Relaxed structures from a DFT study of the etch step (*Ge)(*Si)SiCl2 + HCl(g) → (*Si)SiCl3 + *GeH (HCl breaking the Si-Ge back bond; once the site has reacted with 1 Cl2) on Si0.5Ge0.5(100)-(2×1), with one Cl on each dimer atom

They can include metastable forms and reference structures, such as a clean host or a free molecule. Learned potentials proposed many of the starting structures, and made any amorphous part.

A slab (Cl11Ge28H17Si28), relaxed in r2SCAN+rVV10 with the first 32 atoms held:
84
Lattice="11.0667 0 0 0 11.0667 0 0 0 27.5" pbc="T T F"
H 3.596 0.844 6.008
H 9.13 0.837 6.005
H 4.705 1.918 6.013
H 10.255 1.961 6.027
H 0.814 3.578 6.035
H 6.37 3.603 6.013
H 1.926 4.693 6.019
H 7.489 4.716 6.039
H 9.122 6.337 6.039
H 3.593 6.367 6
H 4.722 7.495 6.027
H 10.248 7.492 6.04
H 0.82 9.111 6.042
H 6.348 9.117 6.04
H 1.931 10.231 6.012
H 7.464 10.232 6.009
Ge 2.767 0 6.954
Ge 8.3 0 6.954
Si 0 2.767 6.954
Ge 5.533 2.767 6.954
Ge 2.767 5.533 6.954
Si 8.3 5.533 6.954
Si 0 8.3 6.954
Si 5.533 8.3 6.954
Si 1.383 1.383 8.337
Ge 6.917 1.383 8.337
Si 4.15 4.15 8.337
Ge 9.683 4.15 8.337
Si 1.383 6.917 8.337
Si 6.917 6.917 8.337
Ge 4.15 9.683 8.337
Ge 9.683 9.683 8.337
Si 2.74 2.797 9.662
Si 0.029 5.528 9.688
Ge 5.538 5.541 9.721
Ge 2.742 8.291 9.734
Si 8.267 8.274 9.706
Si 5.551 11.054 9.702
Ge 11.065 0.045 9.76
Ge 8.335 2.734 9.772
Ge 4.14 1.387 10.999
Si 6.954 4.163 11.048
Si 1.362 4.142 11.059
Ge 9.655 6.859 11.062
Si 1.386 9.701 11.07
Ge 6.909 9.679 11.141
Si 9.698 1.393 11.22
Ge 4.162 6.947 11.201
Ge 5.543 2.836 12.375
Ge 11.001 8.374 12.405
Si 2.797 11.042 12.365
Si 0.067 2.774 12.497
Si 8.297 5.419 12.464
Ge 2.669 5.531 12.523
Ge 8.301 0.005 12.641
Si 5.551 8.329 12.617
Si 1.448 1.317 13.74
Ge 4.127 4.133 13.839
Si 6.998 6.851 13.802
Ge 1.251 6.973 13.899
Si 4.087 9.751 13.883
Ge 6.727 1.427 13.957
Ge 9.73 4.078 13.969
Si 9.735 9.678 13.994
Si 0.522 10.68 15.049
Ge 3.212 2.25 15.079
Si 5.539 5.559 15.092
Ge 8.813 7.74 15.119
Ge 2.176 8.901 15.089
Si 4.902 0.472 15.17
Si 10.565 6.004 15.182
Ge 8.44 2.423 15.441
Cl 8.568 0.239 16.102
Cl 4.477 6.893 16.21
Cl 6.462 4.399 16.513
Cl 0.502 0.325 16.972
Cl 2.732 2.992 17.047
Cl 5.269 0.005 17.124
Cl 0.105 5.714 17.109
Cl 8.153 8.082 17.151
Cl 2.314 8.694 17.27
Cl 9.036 3.047 17.435
H 2.672 6.609 18.565
Cl 2.915 5.756 19.496

A slab (Cl11Ge28H17Si28), relaxed in r2SCAN+rVV10 with the first 32 atoms held:
84
Lattice="11.0667 0 0 0 11.0667 0 0 0 27.5" pbc="T T F"
H 3.596 0.844 6.008
H 9.13 0.837 6.005
H 4.705 1.918 6.013
H 10.255 1.961 6.027
H 0.814 3.578 6.035
H 6.37 3.603 6.013
H 1.926 4.693 6.019
H 7.489 4.716 6.039
H 9.122 6.337 6.039
H 3.593 6.367 6
H 4.722 7.495 6.027
H 10.248 7.492 6.04
H 0.82 9.111 6.042
H 6.348 9.117 6.04
H 1.931 10.231 6.012
H 7.464 10.232 6.009
Ge 2.767 0 6.954
Ge 8.3 0 6.954
Si 0 2.767 6.954
Ge 5.533 2.767 6.954
Ge 2.767 5.533 6.954
Si 8.3 5.533 6.954
Si 0 8.3 6.954
Si 5.533 8.3 6.954
Si 1.383 1.383 8.337
Ge 6.917 1.383 8.337
Si 4.15 4.15 8.337
Ge 9.683 4.15 8.337
Si 1.383 6.917 8.337
Si 6.917 6.917 8.337
Ge 4.15 9.683 8.337
Ge 9.683 9.683 8.337
Si 5.525 0.014 9.696
Si 2.73 2.804 9.698
Si 0.058 5.506 9.711
Ge 5.531 5.523 9.723
Ge 2.753 8.279 9.729
Si 8.27 8.276 9.663
Ge 0 0.049 9.752
Ge 8.331 2.753 9.775
Ge 9.662 6.88 10.999
Si 1.405 9.708 11.042
Ge 4.134 1.405 11.054
Si 6.934 4.153 11.074
Ge 6.886 9.659 11.05
Si 9.724 1.428 11.203
Si 1.374 4.131 11.169
Ge 4.14 6.901 11.205
Ge 0.039 8.283 12.341
Si 2.72 0.017 12.39
Si 8.223 5.565 12.39
Ge 5.633 2.748 12.47
Si 5.488 8.379 12.526
Ge 8.366 10.981 12.47
Si 11.05 2.809 12.619
Ge 2.793 5.444 12.672
Si 6.961 7.032 13.738
Si 4.025 9.733 13.814
Si 9.829 9.658 13.786
Ge 6.868 1.151 13.897
Si 1.428 1.359 13.867
Ge 9.52 4.266 13.936
Ge 1.276 6.91 13.949
Ge 4.373 4.088 14.063
Ge 8.809 7.918 15.018
Si 0.472 10.626 15.046
Si 4.977 0.322 15.137
Ge 2.169 8.876 15.09
Ge 3.32 2.156 15.16
Si 5.782 5.709 15.242
Si 10.461 6.098 15.186
Ge 8.092 2.705 15.316
Cl 4.364 6.69 16.315
Cl 7.318 5.506 16.645
Cl 6.289 2.698 16.702
Cl 9.564 2.407 16.842
Cl 8.248 8.697 16.955
Cl 5.323 10.615 16.995
Cl 0.025 10.831 17.024
Cl 10.931 5.735 17.14
Cl 2.721 2.579 17.193
Cl 2.37 8.672 17.244
H 5.452 3.98 18.706
Cl 4.92 4.747 19.587

A slab (Cl11Ge28H17Si28), relaxed in r2SCAN+rVV10 with the first 32 atoms held:
84
Lattice="11.0667 0 0 0 11.0667 0 0 0 27.5" pbc="T T F"
H 3.596 0.844 6.008
H 9.13 0.837 6.005
H 4.705 1.918 6.013
H 10.255 1.961 6.027
H 0.814 3.578 6.035
H 6.37 3.603 6.013
H 1.926 4.693 6.019
H 7.489 4.716 6.039
H 9.122 6.337 6.039
H 3.593 6.367 6
H 4.722 7.495 6.027
H 10.248 7.492 6.04
H 0.82 9.111 6.042
H 6.348 9.117 6.04
H 1.931 10.231 6.012
H 7.464 10.232 6.009
Ge 2.767 0 6.954
Ge 8.3 0 6.954
Si 0 2.767 6.954
Ge 5.533 2.767 6.954
Ge 2.767 5.533 6.954
Si 8.3 5.533 6.954
Si 0 8.3 6.954
Si 5.533 8.3 6.954
Si 1.383 1.383 8.337
Ge 6.917 1.383 8.337
Si 4.15 4.15 8.337
Ge 9.683 4.15 8.337
Si 1.383 6.917 8.337
Si 6.917 6.917 8.337
Ge 4.15 9.683 8.337
Ge 9.683 9.683 8.337
Si 2.74 2.797 9.662
Si 0.027 5.529 9.689
Ge 5.538 5.542 9.721
Ge 2.742 8.292 9.734
Si 8.267 8.274 9.706
Si 5.551 11.053 9.701
Ge 11.065 0.045 9.759
Ge 8.335 2.734 9.772
Ge 4.139 1.385 10.998
Si 6.953 4.163 11.048
Si 1.362 4.142 11.057
Ge 9.652 6.859 11.062
Si 1.384 9.7 11.07
Ge 6.909 9.679 11.139
Si 9.699 1.392 11.219
Ge 4.163 6.947 11.201
Ge 5.547 2.83 12.374
Ge 11.001 8.371 12.405
Si 2.797 11.04 12.365
Si 0.067 2.775 12.495
Si 8.293 5.42 12.467
Ge 2.667 5.533 12.523
Ge 8.304 0.001 12.638
Si 5.55 8.333 12.616
Si 1.446 1.317 13.738
Ge 4.134 4.137 13.833
Si 6.997 6.86 13.803
Ge 1.255 6.977 13.9
Si 4.084 9.749 13.883
Ge 6.733 1.422 13.956
Ge 9.732 4.079 13.97
Si 9.737 9.677 13.995
Si 0.526 10.676 15.046
Ge 3.22 2.248 15.064
Si 5.545 5.559 15.09
Ge 8.818 7.737 15.12
Ge 2.18 8.9 15.101
Si 4.907 0.468 15.167
Si 10.572 6.002 15.184
Ge 8.449 2.411 15.44
Cl 8.556 0.222 16.105
Cl 4.449 6.831 16.245
Cl 6.503 4.393 16.488
Cl 0.494 0.314 16.971
Cl 5.258 0.014 17.126
Cl 2.722 2.951 17.058
Cl 0.115 5.716 17.109
Cl 8.152 8.074 17.151
Cl 2.319 8.668 17.256
Cl 9.05 3.027 17.436
H 3.128 5.156 18.386
Cl 2.924 5.683 19.537

A slab (Cl11Ge28H17Si28), relaxed in r2SCAN+rVV10 with the first 32 atoms held:
84
Lattice="11.0667 0 0 0 11.0667 0 0 0 27.5" pbc="T T F"
H 3.596 0.844 6.008
H 9.13 0.837 6.005
H 4.705 1.918 6.013
H 10.255 1.961 6.027
H 0.814 3.578 6.035
H 6.37 3.603 6.013
H 1.926 4.693 6.019
H 7.489 4.716 6.039
H 9.122 6.337 6.039
H 3.593 6.367 6
H 4.722 7.495 6.027
H 10.248 7.492 6.04
H 0.82 9.111 6.042
H 6.348 9.117 6.04
H 1.931 10.231 6.012
H 7.464 10.232 6.009
Ge 2.767 0 6.954
Ge 8.3 0 6.954
Si 0 2.767 6.954
Ge 5.533 2.767 6.954
Ge 2.767 5.533 6.954
Si 8.3 5.533 6.954
Si 0 8.3 6.954
Si 5.533 8.3 6.954
Si 1.383 1.383 8.337
Ge 6.917 1.383 8.337
Si 4.15 4.15 8.337
Ge 9.683 4.15 8.337
Si 1.383 6.917 8.337
Si 6.917 6.917 8.337
Ge 4.15 9.683 8.337
Ge 9.683 9.683 8.337
Si 5.524 0.014 9.696
Si 2.73 2.805 9.698
Si 0.058 5.506 9.711
Ge 5.531 5.523 9.723
Ge 2.753 8.279 9.729
Si 8.27 8.277 9.663
Ge 0 0.049 9.752
Ge 8.331 2.753 9.775
Ge 9.661 6.88 11
Si 1.405 9.708 11.043
Ge 4.133 1.405 11.053
Si 6.934 4.153 11.074
Ge 6.885 9.659 11.05
Si 9.724 1.427 11.203
Si 1.373 4.131 11.169
Ge 4.14 6.901 11.206
Ge 0.038 8.283 12.342
Si 2.72 0.017 12.389
Si 8.222 5.565 12.391
Ge 5.632 2.748 12.47
Si 5.488 8.379 12.526
Ge 8.365 10.98 12.471
Si 11.049 2.808 12.619
Ge 2.792 5.444 12.671
Si 6.96 7.031 13.74
Si 4.023 9.733 13.814
Si 9.827 9.658 13.788
Ge 6.866 1.15 13.896
Si 1.427 1.359 13.866
Ge 9.519 4.265 13.936
Ge 1.275 6.909 13.949
Ge 4.372 4.088 14.063
Ge 8.809 7.916 15.021
Si 0.471 10.626 15.045
Si 4.976 0.321 15.137
Ge 2.167 8.876 15.089
Ge 3.318 2.157 15.16
Si 5.78 5.71 15.244
Si 10.462 6.095 15.186
Ge 8.09 2.704 15.315
Cl 4.363 6.688 16.321
Cl 7.317 5.506 16.646
Cl 6.283 2.701 16.696
Cl 9.556 2.404 16.845
Cl 8.252 8.694 16.96
Cl 5.327 10.614 16.994
Cl 0.025 10.834 17.023
Cl 10.938 5.726 17.137
Cl 2.72 2.581 17.192
Cl 2.368 8.675 17.242
H 5.527 3.945 18.734
Cl 4.988 4.701 19.621

A slab (Cl11Ge28H17Si28), relaxed in r2SCAN+rVV10 with the first 32 atoms held:
84
Lattice="11.0667 0 0 0 11.0667 0 0 0 27.5" pbc="T T F"
H 3.596 0.844 6.008
H 9.13 0.837 6.006
H 4.704 1.918 6.013
H 10.255 1.961 6.027
H 0.814 3.578 6.035
H 6.37 3.603 6.013
H 1.926 4.693 6.019
H 7.489 4.716 6.039
H 9.122 6.337 6.039
H 3.593 6.368 6
H 4.722 7.494 6.027
H 10.248 7.492 6.04
H 0.82 9.111 6.042
H 6.348 9.117 6.04
H 1.931 10.231 6.012
H 7.464 10.232 6.009
Ge 2.767 0 6.954
Ge 8.3 0 6.954
Si 0 2.767 6.954
Ge 5.533 2.767 6.954
Ge 2.767 5.533 6.954
Si 8.3 5.533 6.954
Si 0 8.3 6.954
Si 5.533 8.3 6.954
Si 1.383 1.383 8.337
Ge 6.917 1.383 8.337
Si 4.15 4.15 8.337
Ge 9.683 4.15 8.337
Si 1.383 6.917 8.337
Si 6.917 6.917 8.337
Ge 4.15 9.683 8.337
Ge 9.683 9.683 8.337
Si 2.728 2.795 9.657
Si 11.061 5.536 9.704
Ge 5.536 5.55 9.728
Ge 2.775 8.285 9.732
Si 8.264 8.27 9.683
Si 5.556 11.025 9.703
Ge 0.012 0.044 9.757
Ge 8.329 2.766 9.783
Ge 4.125 1.36 10.965
Si 1.323 4.125 11.05
Si 6.946 4.198 11.083
Ge 9.604 6.889 11.085
Ge 6.896 9.595 11.136
Si 1.435 9.708 11.05
Si 9.706 1.403 11.196
Ge 4.188 6.958 11.236
Ge 5.563 2.753 12.311
Ge 0.028 8.335 12.354
Si 2.801 11.057 12.391
Si 0.028 2.781 12.531
Ge 2.674 5.494 12.461
Ge 8.359 10.979 12.52
Si 8.183 5.549 12.555
Si 5.566 8.324 12.741
Ge 4.177 4.126 13.716
Ge 6.822 1.278 13.787
Si 1.468 1.356 13.779
Ge 9.695 4.252 13.889
Ge 1.332 6.946 13.879
Si 9.879 9.71 13.864
Si 4.13 9.812 13.938
Si 6.984 6.948 14.136
H 5.159 5.156 14.269
Ge 3.262 2.325 15.04
Ge 8.182 2.758 15.091
Ge 9.008 7.914 15.12
Ge 2.249 8.86 15.07
Si 0.599 10.665 15.069
Si 4.977 0.592 15.151
Si 10.615 6.058 15.173
Cl 6.487 3.654 16.128
Si 6.064 6.627 16.334
Cl 5.737 8.626 16.633
Cl 9.181 1.785 16.71
Cl 4.262 5.766 16.747
Cl 2.64 2.851 17.039
Cl 0.592 0.037 17.066
Cl 0.011 5.511 17.086
Cl 9.06 8.817 17.1
Cl 5.408 0.516 17.154
Cl 2.423 8.421 17.178
Cl 7.386 6.118 17.802
